Relaxed surfaces of Ba2PdGe3 (Fmmm)

Miller indices refer to the conventional cell with roughly a = 8.8 Å, b = 9.9 Å, c = 15.3 Å. A slab's termination, or an adsorbate's site, needn't be the most stable one. Unless it was free, the lattice is the bulk crystal's, which may come from another functional.

A (010) slab (8 Ba, 12 Ge and 4 Pd atoms), relaxed in RPBE:
24
Lattice="8.9162 0 0 -4.4638 7.7184 0 0 0 25.8638" pbc="T T F"
Ba 0 0 8.273
Ba 4.458 0 8.39
Ge 2.178 1.373 10.332
Ge 6.732 1.376 10.339
Ge -2.279 6.342 10.339
Ge 2.275 6.345 10.332
Pd 4.457 2.529 10.496
Ge -0.009 2.646 10.502
Ge 4.462 5.072 10.502
Pd -0.005 5.189 10.496
Ba 4.458 0 12.901
Ba 2.226 3.859 12.883
Ba 0 0 12.98
Ba -2.232 3.859 12.963
Ge 2.235 1.213 15.362
Pd 6.685 1.33 15.368
Pd -2.233 6.389 15.368
Ge 2.217 6.505 15.362
Ge 0.048 2.486 15.531
Ge 4.411 2.483 15.524
Ge 0.042 5.236 15.524
Ge 4.404 5.232 15.531
Ba -2.232 3.859 17.474
Ba 2.226 3.859 17.591

A (010) slab with H added as an adsorbate (8 Ba, 12 Ge, 1 H and 4 Pd atoms), relaxed in RPBE with the first 14 atoms held:
25
Lattice="4.4525 7.7184 0 -8.9162 0 0 0 0 25.8638" pbc="T T F"
Ba 0 0 7.023
Ba -4.458 0 7.14
Ge -6.739 1.373 9.082
Ge -2.185 1.376 9.089
Ge -2.279 6.342 9.089
Ge 2.275 6.345 9.082
Pd -4.459 2.529 9.246
Pd -0.005 5.189 9.246
Ge -0.009 2.646 9.252
Ge -4.455 5.072 9.252
Ba 2.226 3.859 11.633
Ba -4.458 0 11.651
Ba 0 0 11.73
Ba -2.232 3.859 11.713
Ge -6.671 1.226 14.13
Pd -2.214 1.315 14.139
Ge -4.471 2.51 14.13
Ge -4.478 5.19 14.121
Pd -2.22 6.398 14.141
Ge 2.227 6.487 14.135
Ge 0.043 2.503 14.345
Ge 0.036 5.217 14.345
Ba -2.385 3.855 16.413
Ba -6.5 3.854 16.53
H -4.414 3.862 17.962

A (010) slab with H added as an adsorbate (8 Ba, 12 Ge, 1 H and 4 Pd atoms), relaxed in RPBE with the first 14 atoms held:
25
Lattice="4.4525 7.7184 0 -8.9162 0 0 0 0 25.8638" pbc="T T F"
Ba 0 0 7.023
Ba -4.458 0 7.14
Ge -6.739 1.373 9.082
Ge -2.185 1.376 9.089
Ge -2.279 6.342 9.089
Ge 2.275 6.345 9.082
Pd -4.459 2.529 9.246
Pd -0.005 5.189 9.246
Ge -0.009 2.646 9.252
Ge -4.455 5.072 9.252
Ba 2.226 3.859 11.633
Ba -4.458 0 11.651
Ba 0 0 11.73
Ba -2.232 3.859 11.713
Pd -2.258 1.333 14.137
Pd -2.251 6.362 14.1
Ge 2.283 6.521 14.117
Ge -6.681 1.189 14.179
Ge -4.529 2.514 14.172
Ge 0.043 2.474 14.221
Ge -4.502 5.16 14.268
Ge 0.022 5.274 14.379
H 0.04 5.185 16.078
Ba -2.217 3.721 16.236
Ba 2.213 3.836 16.369

A (010) slab with H added as an adsorbate (8 Ba, 12 Ge, 1 H and 4 Pd atoms), relaxed in RPBE with the first 14 atoms held:
25
Lattice="4.4525 7.7184 0 -8.9162 0 0 0 0 25.8638" pbc="T T F"
Ba 0 0 7.023
Ba -4.458 0 7.14
Ge -6.739 1.373 9.082
Ge -2.185 1.376 9.089
Ge -2.279 6.342 9.089
Ge 2.275 6.345 9.082
Pd -4.459 2.529 9.246
Pd -0.005 5.189 9.246
Ge -0.009 2.646 9.252
Ge -4.455 5.072 9.252
Ba 2.226 3.859 11.633
Ba -4.458 0 11.651
Ba 0 0 11.73
Ba -2.232 3.859 11.713
Ge -4.564 2.601 13.988
Pd -2.194 6.404 14.137
Ge 0.034 2.533 14.218
Ge 0.054 5.203 14.169
Ge 2.213 6.528 14.195
Ge -6.738 1.185 14.332
Pd -2.256 1.364 14.314
Ge -4.485 5.282 14.411
H -3.659 1.812 15.327
Ba 2.225 3.869 16.349
Ba -2.194 4.012 16.266

A (010) slab with N added as an adsorbate (8 Ba, 12 Ge, 1 N and 4 Pd atoms), relaxed in RPBE with the first 14 atoms held:
25
Lattice="4.4525 7.7184 0 -8.9162 0 0 0 0 25.8638" pbc="T T F"
Ba 0 0 7.023
Ba -4.458 0 7.14
Ge -6.739 1.373 9.082
Ge -2.185 1.376 9.089
Ge -2.279 6.342 9.089
Ge 2.275 6.345 9.082
Pd -4.459 2.529 9.246
Pd -0.005 5.189 9.246
Ge -0.009 2.646 9.252
Ge -4.455 5.072 9.252
Ba 2.226 3.859 11.633
Ba -4.458 0 11.651
Ba 0 0 11.73
Ba -2.232 3.859 11.713
Ge -4.481 2.569 14.055
Ge -4.489 5.149 14.059
Pd -2.273 1.313 14.185
Ge -0.011 2.456 14.248
Ge -0.013 5.247 14.245
Pd -2.266 6.395 14.191
Ge -6.586 1.168 14.333
Ge 2.31 6.541 14.356
N -0.018 3.848 15.662
Ba -6.63 3.849 16.439
Ba -2.361 3.853 16.356
